Relaxed structures: Im-3m Fe(100) on Amm2 BaTiO3(100)

2 cells of Fe(100) on 1 of BaTiO3(100), with [011] along [011]; the film is strained by −0.5% and −0.7% in the plane and +0.7% along its normal. The learned potential PET-MAD placed the film on the substrate, for up to three pairs of terminations. DFT then relaxed up to 6 Å on each side of the interface, with the rest of the substrate held and the rest of the film rigid, and the same atoms of each slab alone.

The strained slab of Im-3m Fe(100) alone (Fe18), relaxed in r2SCAN+rVV10:
18
Lattice="4.0134 0 0 0.0106 4.0134 0 0 0 25.6" pbc="T T F"
Fe 2.044 0.045 7.071
Fe 0.043 2.051 7.071
Fe 0.037 0.045 8.457
Fe 2.049 2.052 8.457
Fe 2.044 0.045 9.911
Fe 0.043 2.052 9.911
Fe 0.037 0.045 11.366
Fe 2.049 2.052 11.366
Fe 2.044 0.045 12.8
Fe 0.043 2.052 12.8
Fe 0.037 0.045 14.237
Fe 2.049 2.052 14.237
Fe 2.044 0.045 15.674
Fe 0.043 2.052 15.674
Fe 0.037 0.045 17.111
Fe 2.049 2.052 17.111
Fe 2.044 0.045 18.547
Fe 0.043 2.052 18.547
